Relaxed surfaces of Ba2NiYPO3 (P4/nmm)

Miller indices refer to the conventional cell with roughly a = 4.3 Å, c = 16.4 Å. A slab's termination, or an adsorbate's site, needn't be the most stable one. Unless it was free, the lattice is the bulk crystal's, which may come from another functional.

A (001) slab (4 Ba, 2 Ni, 6 O, 2 P and 2 Y atoms), relaxed in r2SCAN:
16
Lattice="4.2833 0 0 0 4.2833 0 0 0 29.8107" pbc="T T F"
O 3.212 3.212 7.952
Ba 1.071 1.071 8.232
Y 3.212 3.212 10.065
O 3.212 1.071 10.458
O 1.071 3.212 10.458
Ba 1.071 1.071 12.158
P 3.212 3.212 14.032
Ni 3.212 1.071 14.905
Ni 1.071 3.212 14.905
P 1.071 1.071 15.779
Ba 3.212 3.212 17.653
O 3.212 1.071 19.353
O 1.071 3.212 19.353
Y 1.071 1.071 19.745
Ba 3.212 3.212 21.579
O 1.071 1.071 21.858

A (102) slab (12 Ba, 6 Ni, 18 O, 6 P and 6 Y atoms), relaxed in r2SCAN with the first 18 atoms held:
48
Lattice="4.2833 0 0 0 18.3488 0 0 0 26.5979" pbc="T T F"
Ba 3.212 6.933 11.122
Ba 1.071 3.417 11.688
P 1.071 13.071 11.941
O 1.071 8.925 12.174
Ni 3.212 13.849 12.352
O 1.071 0.425 12.53
Y 3.212 0.782 12.718
O 1.071 5.655 12.869
Ba 3.212 10.417 12.962
Ba 1.071 16.282 13.636
O 3.212 2.695 13.729
Y 1.071 7.568 13.88
O 3.212 7.925 14.068
Ni 1.071 12.85 14.246
O 3.212 17.774 14.424
P 3.212 13.628 14.657
Ba 3.212 4.933 14.91
Ba 1.071 1.417 15.476
Ba 1.071 5.485 8.098
O 1.071 2.592 8.34
P 1.071 15.26 8.404
O 1.071 10.981 8.456
Y 3.212 2.64 8.75
Ba 3.212 12.147 8.774
Ni 3.212 15.492 8.994
O 3.212 4.597 9.556
O 1.071 7.235 9.566
Y 1.071 9.461 9.922
Ba 1.071 18.134 9.904
O 3.212 9.808 10.356
O 3.212 1.497 10.521
Ni 1.071 14.842 10.579
P 3.212 15.681 11.113
P 1.071 11.018 15.485
Ni 3.212 11.858 16.019
O 1.071 6.853 16.077
O 1.071 16.891 16.242
Ba 3.212 8.565 16.694
Y 3.212 17.238 16.676
O 3.212 1.115 17.032
O 1.071 3.753 17.042
Ni 1.071 11.208 17.604
Y 1.071 5.71 17.848
Ba 1.071 14.552 17.824
O 3.212 15.718 18.141
P 3.212 11.439 18.194
O 3.212 5.758 18.258
Ba 3.212 2.865 18.5

A (113) slab (16 Ba, 8 Ni, 24 O, 8 P and 8 Y atoms), relaxed in r2SCAN with the first 22 atoms held:
64
Lattice="6.0574 0 0 3.0287 18.5971 0 0 0 26.3705" pbc="T T F"
Ba 3.029 7.58 11.238
P 3.029 14.13 11.434
Y 6.057 2.005 11.587
Y 6.057 9.194 12.141
P 6.057 15.666 12.294
Ba 3.029 3.618 12.49
O 6.057 3.893 12.644
O 1.514 0.912 12.711
O 4.543 0.912 12.711
Ba 3.029 11.018 13.163
Ni 4.543 14.158 13.185
Ni 7.572 14.158 13.185
Ba 3.029 17.297 13.208
O 3.029 5.826 13.726
O 1.514 8.806 13.66
O 4.543 8.806 13.66
Ba 6.057 6.101 13.88
P 6.057 12.65 14.076
Y 3.029 0.525 14.229
Y 3.029 7.714 14.784
P 3.029 14.186 14.937
Ba 6.057 2.138 15.133
Ba 5.719 9.819 6.857
Ba 6.098 0.861 8.056
O 7.479 10.473 8.122
O 4.588 11.334 8.15
Ni 4.425 16.515 8.489
O 4.099 8.204 8.893
P 6.151 15.471 8.926
Y 3.081 3.253 8.988
Ba 5.553 6.291 9.26
Y 3.213 10.2 9.294
O 4.566 1.939 9.731
O 1.512 2.057 9.768
Ba 6.252 12.032 9.827
O 3.355 4.986 10.027
P 3.003 16.735 9.978
Ni 4.728 15.29 10.679
Ni 7.411 15.352 10.655
Ba 6.045 18.561 10.686
O 1.727 10.071 11.072
O 4.596 10.47 11.143
O 6.08 7.159 11.421
O 3.006 2.559 14.949
O 7.519 17.845 15.228
O 4.331 18.244 15.299
Ba 6.069 9.755 15.684
Ni 4.704 12.963 15.716
Ni 7.387 13.026 15.691
O 5.731 4.733 16.344
P 3.054 11.58 16.392
Ba 5.863 16.283 16.543
O 1.517 7.662 16.602
O 4.52 7.78 16.64
Ba 3.533 3.427 17.11
Y 8.901 18.116 17.076
Y 6.005 6.466 17.382
P 5.964 12.845 17.445
O 4.987 1.515 17.477
Ni 7.69 11.801 17.882
O 7.527 16.981 18.22
O 4.636 17.842 18.248
Ba 2.988 8.858 18.315
Ba 6.396 18.497 19.514

A (112) slab (16 Ba, 8 Ni, 24 O, 8 P and 8 Y atoms), relaxed in r2SCAN with the first 27 atoms held:
64
Lattice="6.0574 0 0 0 17.3201 0 0 0 27.9862" pbc="T T F"
Ni 1.514 14.142 11.848
Ni 4.543 14.142 11.848
Y 3.029 1.887 12.123
Ba 0 11.036 12.305
Ba 0 3.62 12.77
O 3.029 3.915 12.88
P 3.029 12.788 12.959
O 1.514 8.926 13.134
O 4.543 8.926 13.134
O 1.514 0.98 13.4
O 4.543 0.98 13.4
P 0 14.437 13.575
O 0 5.991 13.654
Ba 3.029 6.286 13.765
Ba 3.029 16.189 14.229
Y 0 8.018 14.411
Ni 1.514 13.083 14.686
Ni 4.543 13.083 14.686
Y 0 0.828 14.96
Ba 3.029 9.977 15.143
Ba 3.029 2.561 15.607
O 0 2.856 15.717
P 0 11.729 15.797
O 1.514 7.866 15.971
O 4.543 7.866 15.971
O 1.514 17.241 16.238
O 4.543 17.241 16.238
P 0 16.567 8.344
Ba 3.029 0.508 8.548
Y 0 2.815 9.259
Ba 3.029 11.735 9.461
Ni 1.23 15.157 9.499
Ni 4.827 15.157 9.499
O 0 4.727 10.043
Ba 3.029 4.776 10.179
O 1.582 2.061 10.38
O 4.476 2.061 10.38
O 1.524 10.029 10.367
O 4.534 10.029 10.367
P 0 13.639 10.364
Ba 0 7.825 10.712
P 3.029 15.461 10.679
O 3.029 6.919 11.08
Y 3.029 9.031 11.543
Ba 0 17.249 11.527
P 3.029 13.55 16.171
Ba 0 5.071 16.687
O 3.029 5.054 16.676
Ni 1.763 12.098 17.073
Ni 4.295 12.098 17.073
Y 3.029 7.083 17.363
Ba 0 15.521 17.675
Ba 0 8.996 17.911
Y 3.029 0.073 17.958
O 3.029 2.223 18.13
P 3.029 10.788 18.253
O 1.474 6.844 18.958
O 4.583 6.844 18.958
Ba 3.029 4.186 19.229
O 1.433 16.797 19.222
O 4.624 16.797 19.222
O 0 4.19 19.696
Ba 0 1.121 19.938
Y 0 6.15 20.179

A (103) slab (16 Ba, 8 Ni, 24 O, 8 P and 8 Y atoms), relaxed in r2SCAN with the first 24 atoms held:
64
Lattice="4.2833 0 0 0 20.6981 0 0 0 29.0386" pbc="T T F"
Ni 1.071 13.385 12.141
Ba 1.071 16.871 12.17
O 1.071 7.247 12.744
P 3.212 14.076 12.688
O 1.071 3.905 12.829
O 3.212 0.838 13.132
O 3.212 18.194 13.217
P 1.071 11.366 13.274
Ba 3.212 8.57 13.792
Ni 3.212 12.056 13.82
Y 1.071 5.601 14.172
O 3.212 5.918 14.423
Ba 1.071 19.96 14.616
Ba 3.212 2.822 14.703
O 1.071 16.864 14.896
Y 3.212 17.181 15.147
Ni 1.071 10.726 15.499
Ba 1.071 14.212 15.527
P 3.212 11.416 16.045
O 1.071 4.588 16.102
O 1.071 1.246 16.187
O 3.212 18.877 16.49
P 1.071 8.707 16.631
O 3.212 15.535 16.575
O 1.071 1.909 7.883
Ba 3.212 8.677 8.027
Ba 1.071 4.598 8.068
Y 3.212 1.699 8.379
O 1.071 9.58 8.936
Ba 1.071 19.202 8.871
Ni 1.071 15.853 9.29
P 3.212 16.684 9.421
O 3.212 20.667 9.563
O 3.212 3.26 9.812
O 1.071 6.277 9.802
P 1.071 13.874 10.041
Ni 3.212 14.676 10.427
Ba 3.212 11.344 10.492
Y 1.071 8.208 10.774
O 3.212 8.654 10.858
Ba 1.071 1.933 11.346
Ba 3.212 5.417 11.386
O 1.071 19.632 11.389
Y 3.212 19.798 11.789
Ni 3.212 9.475 16.973
Ba 3.212 5.873 17.133
Y 1.071 2.894 17.607
O 3.212 3.308 17.838
O 1.071 14.015 18.08
Ba 3.212 20.689 18.081
Ba 1.071 17.373 18.431
Y 3.212 14.553 18.625
Ni 1.071 8.19 18.848
P 3.212 8.955 19.1
O 1.071 19.953 19.306
O 3.212 16.524 19.407
Ba 1.071 11.782 19.455
O 1.071 2.305 19.766
P 1.071 6.262 19.891
O 3.212 12.787 19.905
Ni 3.212 7.04 19.976
Ba 3.212 3.428 20.571
Y 1.071 0.477 20.962
O 3.212 0.949 21.384

A (111) slab (16 Ba, 8 Ni, 24 O, 8 P and 8 Y atoms), relaxed in r2SCAN with the first 24 atoms held:
64
Lattice="6.0574 0 0 3.0287 16.5066 0 0 0 27.5394" pbc="T T F"
Ni 4.543 14.839 11.692
Ni 7.572 14.839 11.692
O 6.057 7.675 11.895
Ba 3.029 7.985 11.953
Y 6.057 9.802 12.292
O 1.514 2.695 12.506
O 4.543 2.695 12.506
Ba 3.029 11.858 12.676
P 6.057 13.696 13.019
P 3.029 15.427 13.342
Ba 3.029 0.759 13.685
O 4.543 9.921 13.855
O 7.572 9.921 13.855
Y 6.057 2.814 14.069
Ba 3.029 4.632 14.408
O 6.057 4.941 14.466
Ni 4.543 14.284 14.669
Ni 7.572 14.284 14.669
O 3.029 7.119 14.872
Ba 6.057 7.429 14.93
Y 3.029 9.247 15.269
O 1.514 2.14 15.483
O 4.543 2.14 15.483
Ba 6.057 11.302 15.653
Ba 6.057 8.791 7.365
O 6.057 5.795 7.88
Y 6.057 3.795 8.022
O 4.621 10.493 7.952
O 7.494 10.493 7.952
Ba 3.029 5.849 8.619
Ni 4.727 15.38 9.241
Ni 7.388 15.38 9.241
Y 3.029 10.126 9.29
Ba 6.057 12.023 9.261
O 1.466 3.519 9.434
O 4.592 3.519 9.434
O 3.029 7.965 9.451
P 3.029 14.41 10.077
P 6.057 16.206 10.614
Ba 6.057 1.422 10.72
Y 3.029 3.33 11.02
O 4.501 10.668 11.006
O 7.614 10.668 11.006
Ba 6.057 5.31 11.393
O 3.029 5.401 11.499
P 3.029 13.195 16.048
P 6.057 15.075 16.088
Ba 6.057 0.298 16.745
O 4.495 9.326 17.039
O 7.62 9.326 17.039
Y 3.029 2.304 17.085
O 3.029 4.466 17.168
Ni 4.822 13.736 17.308
Ni 7.293 13.736 17.308
Ba 6.057 3.793 17.569
Ba 3.029 6.739 17.673
O 6.057 6.683 17.733
Y 6.057 8.688 18.262
O 1.547 1.496 18.422
O 4.51 1.496 18.422
P 3.029 14.115 18.497
Ba 3.029 11.079 18.68
P 6.057 12.58 18.698
Ba 6.057 16.419 19.492

A (113) slab (24 Ba, 12 Ni, 36 O, 12 P and 12 Y atoms), relaxed in r2SCAN:
96
Lattice="6.0574 0 0 3.0287 18.5971 0 0 0 32.2102" pbc="T T F"
Y 6.057 1.991 7.782
O 6.057 3.828 8.73
O 1.485 1.092 8.86
O 4.572 1.092 8.86
Ba 3.029 3.537 8.975
P 6.057 15.262 9.134
Ba 3.029 10.681 9.525
Ba 3.029 16.973 9.524
Ba 6.057 6.669 9.567
O 1.534 8.753 9.964
O 4.523 8.753 9.964
O 3.029 5.578 10.21
Y 3.029 0.344 10.272
Ni 4.816 13.87 10.263
Ni 7.298 13.87 10.263
Y 3.029 7.558 11.002
P 6.057 12.401 11.187
Ba 6.057 2.083 11.336
O 3.029 2.24 11.393
P 3.029 14.156 11.442
O 4.516 17.968 11.516
O 7.599 17.968 11.516
Ba 6.057 9.366 12.033
Ba 6.057 15.851 12.348
Ni 4.272 12.529 12.454
Ni 7.843 12.529 12.454
O 1.527 7.256 12.591
O 4.53 7.256 12.591
Ba 3.029 4.51 12.724
O 6.057 4.111 12.848
Y 3.029 17.638 13.137
P 3.029 10.961 13.412
Y 6.057 6.107 13.62
Ba 3.029 0.687 13.88
P 6.057 12.683 13.854
O 6.057 0.98 14.008
O 4.551 16.684 14.388
O 7.564 16.684 14.388
Ba 3.029 7.939 14.696
Ni 4.772 11.144 14.847
Ni 7.343 11.144 14.847
Ba 3.029 14.424 14.932
O 3.029 2.849 15.106
O 1.501 5.801 15.223
O 4.556 5.801 15.223
Ba 6.057 3.091 15.36
P 6.057 9.626 15.861
Y 6.057 16.279 15.94
Y 3.029 4.638 16.271
P 3.029 11.291 16.349
Ba 3.029 17.826 16.85
O 4.53 15.115 16.987
O 7.585 15.115 16.987
O 6.057 18.068 17.104
Ba 6.057 6.493 17.278
Ni 1.743 9.773 17.363
Ni 4.314 9.773 17.363
Ba 6.057 12.978 17.515
O 1.522 4.232 17.823
O 4.536 4.232 17.823
O 6.057 1.34 18.202
Ba 3.029 1.632 18.331
P 3.029 8.233 18.356
Y 3.029 14.81 18.59
P 6.057 9.956 18.798
Y 6.057 3.279 19.073
O 3.029 16.806 19.362
Ba 6.057 16.406 19.486
O 4.556 13.661 19.619
O 7.559 13.661 19.619
Ni 4.814 8.388 19.756
Ni 7.301 8.388 19.756
Ba 3.029 5.066 19.862
Ba 3.029 11.55 20.177
O 1.487 2.949 20.694
O 4.57 2.949 20.694
O 3.029 0.08 20.817
P 6.057 6.761 20.768
Ba 6.057 0.237 20.874
P 3.029 8.516 21.023
Y 6.057 13.358 21.208
Y 3.029 1.976 21.938
Ni 1.788 7.047 21.948
Ni 4.27 7.047 21.948
O 6.057 15.338 22
O 4.563 12.164 22.246
O 7.552 12.164 22.246
Ba 3.029 14.248 22.643
Ba 6.057 3.944 22.686
Ba 6.057 10.236 22.686
P 3.029 5.655 23.076
Ba 6.057 17.38 23.235
O 1.485 1.228 23.35
O 4.572 1.228 23.35
O 3.029 17.089 23.48
Y 6.057 0.329 24.428

A (103) slab (16 Ba, 8 Ni, 24 O, 8 P and 8 Y atoms), relaxed in r2SCAN:
64
Lattice="4.2833 0 0 0 20.6981 0 0 0 29.144" pbc="T T F"
O 1.071 19.303 7.817
Ba 3.212 5.672 8.232
Y 3.212 19.704 8.269
Ba 1.071 16.708 8.752
O 1.071 7.162 8.923
O 1.071 4.136 9.433
Ni 1.071 13.257 9.397
P 3.212 14.084 9.479
O 3.212 17.985 9.536
O 3.212 0.35 9.876
Ba 3.212 8.764 10.117
P 1.071 11.311 10.263
Ni 3.212 12.113 10.445
Ba 3.212 2.655 10.828
Y 1.071 5.796 10.779
O 3.212 6.216 10.814
Ba 1.071 19.978 11.127
O 1.071 16.849 11.395
Y 3.212 17.159 11.68
Ba 1.071 14.233 12.269
O 1.071 1.417 12.388
Ni 1.071 10.582 12.365
P 3.212 11.424 12.626
O 1.071 4.77 12.684
O 3.212 18.886 12.982
P 1.071 8.567 13.255
O 3.212 15.76 13.382
Ni 3.212 9.412 13.594
Ba 3.212 5.931 13.692
Y 1.071 2.946 13.871
O 3.212 3.234 14.236
Ba 1.071 17.296 14.534
Ba 3.212 0.168 14.61
O 1.071 14.23 14.908
Y 3.212 14.518 15.273
Ba 1.071 11.533 15.453
Ni 1.071 8.052 15.55
O 1.071 1.704 15.762
P 3.212 8.897 15.889
O 1.071 19.277 16.162
P 1.071 6.04 16.518
O 3.212 12.694 16.46
Ni 3.212 6.882 16.779
O 3.212 16.047 16.756
Ba 3.212 3.231 16.875
Y 1.071 0.305 17.464
O 3.212 0.615 17.749
Ba 3.212 18.184 18.017
O 1.071 11.249 18.33
Ba 1.071 14.809 18.316
Y 3.212 11.668 18.365
Ni 1.071 5.351 18.699
P 3.212 6.153 18.881
Ba 1.071 8.7 19.027
O 1.071 17.114 19.268
O 1.071 20.177 19.608
P 1.071 3.38 19.665
Ni 3.212 4.207 19.747
O 3.212 13.328 19.711
O 3.212 10.302 20.221
Ba 3.212 0.756 20.392
Ba 1.071 11.792 20.912
Y 1.071 18.458 20.875
O 3.212 18.859 21.327

A (112) slab (16 Ba, 8 Ni, 24 O, 8 P and 8 Y atoms), relaxed in r2SCAN with the first 26 atoms held:
64
Lattice="6.0574 0 0 0 17.3201 0 0 0 27.1498" pbc="T T F"
Ba 3.029 4.679 11.659
O 0 4.974 11.769
P 0 13.847 11.848
O 1.514 9.985 12.023
O 4.543 9.985 12.023
O 1.514 2.039 12.289
O 4.543 2.039 12.289
O 3.029 7.05 12.544
P 3.029 15.497 12.464
Ba 0 7.345 12.654
Ba 0 17.249 13.118
Y 3.029 9.077 13.3
Ni 1.514 14.142 13.575
Ni 4.543 14.142 13.575
Y 3.029 1.887 13.849
Ba 0 11.036 14.032
Ba 0 3.62 14.496
O 3.029 3.915 14.606
P 3.029 12.788 14.686
O 1.514 8.926 14.86
O 4.543 8.926 14.86
O 1.514 0.98 15.127
O 4.543 0.98 15.127
P 0 14.437 15.301
O 0 5.991 15.381
Ba 3.029 6.286 15.491
Y 3.061 4.108 8.177
Ba 5.984 12.832 8.372
Ni 1.543 16.095 8.602
O 3.286 6.056 8.801
Ba 6.007 5.832 9.095
O 4.528 11.046 9.206
O 1.434 11.16 9.237
O 4.481 3.311 9.421
O 1.552 3.537 9.441
P 3.076 14.999 9.46
Ba 2.952 8.734 9.615
P 6.045 16.686 9.842
O 0.278 7.987 9.989
Ba 3.076 1.022 10.281
Y 6.046 10.088 10.415
Ni 4.724 15.253 10.858
Y 0.011 2.929 10.959
Ba 3.017 12.045 11.046
Ni 1.383 15.229 10.958
Ba 3.041 16.24 16.104
Y 6.046 8.035 16.191
Ni 4.675 13.055 16.192
Ni 1.333 13.032 16.292
Y 0.011 0.877 16.735
Ba 2.981 9.943 16.868
O 5.779 2.978 17.16
P 0.013 11.599 17.307
Ba 3.105 2.23 17.535
O 4.506 7.427 17.709
O 1.576 7.653 17.728
P 2.981 13.285 17.69
O 4.623 17.124 17.913
O 1.529 17.239 17.944
Ba 0.05 5.133 18.054
O 2.771 4.909 18.349
Ni 4.515 12.19 18.548
Ba 0.074 15.453 18.777
Y 2.996 6.856 18.973

A (111) slab (16 Ba, 8 Ni, 24 O, 8 P and 8 Y atoms), relaxed in r2SCAN with the first 24 atoms held:
64
Lattice="6.0574 0 0 3.0287 16.5066 0 0 0 27.3862" pbc="T T F"
Y 3.029 3.37 11.604
Ba 6.057 5.188 11.943
O 3.029 5.497 12.001
Ni 4.543 14.839 12.204
Ni 7.572 14.839 12.204
O 6.057 7.675 12.408
Ba 3.029 7.985 12.465
Y 6.057 9.802 12.805
O 1.514 2.695 13.019
O 4.543 2.695 13.019
Ba 3.029 11.858 13.188
P 6.057 13.696 13.532
P 3.029 15.427 13.855
Ba 3.029 0.759 14.198
O 4.543 9.921 14.367
O 7.572 9.921 14.367
Y 6.057 2.814 14.581
Ba 3.029 4.632 14.921
O 6.057 4.941 14.978
Ni 4.543 14.284 15.182
Ni 7.572 14.284 15.182
O 3.029 7.119 15.385
Ba 6.057 7.429 15.443
Y 3.029 9.247 15.782
Ba 6.057 8.809 8.003
P 6.057 0.226 8.363
Ba 3.029 1.382 8.376
O 4.628 10.538 8.487
O 7.487 10.538 8.487
Y 6.057 3.561 8.58
O 6.057 5.599 8.581
Ba 3.029 5.876 9.132
Ni 4.257 15.489 9.722
Ni 7.858 15.489 9.722
Y 3.029 10.165 9.813
Ba 6.057 12.082 9.791
O 1.591 3.211 9.868
O 4.466 3.211 9.868
O 3.029 7.989 9.899
P 3.029 14.113 10.808
P 6.057 15.948 10.85
Ba 6.057 1.331 11.411
O 4.505 10.669 11.523
O 7.61 10.669 11.523
O 1.552 1.947 15.863
O 4.505 1.947 15.863
Ba 6.057 11.286 15.975
P 3.029 13.175 16.536
P 6.057 15.01 16.578
O 3.029 4.627 17.487
O 4.466 9.405 17.518
O 7.649 9.405 17.518
Ba 6.057 0.534 17.595
Y 3.029 2.452 17.573
Ni 4.83 13.634 17.664
Ni 7.285 13.634 17.664
Ba 3.029 6.74 18.255
O 6.057 7.018 18.805
Y 6.057 9.055 18.806
O 1.429 2.078 18.899
O 4.628 2.078 18.899
Ba 3.029 11.234 19.011
P 6.057 12.391 19.023
Ba 6.057 3.807 19.383
